Relaxed surfaces of Hf3B4Sn2 (P-6m2)

Miller indices refer to the conventional cell with roughly a = 3.2 Å, c = 14.8 Å. A slab's termination, or an adsorbate's site, needn't be the most stable one. Unless it was free, the lattice is the bulk crystal's, which may come from another functional.

A (0001) slab (4 B, 3 Hf and 2 Sn atoms), relaxed in PBEsol:
9
Lattice="3.171 0 0 -1.5855 2.7461 0 0 0 26.5524" pbc="T T F"
Sn 0 1.831 7.327
Hf 0 0 9.911
B 1.585 0.915 11.552
B 0 1.831 11.56
Hf 0 0 13.276
B 1.585 0.915 15
B 0 1.831 14.992
Hf 0 0 16.641
Sn 0 1.831 19.225
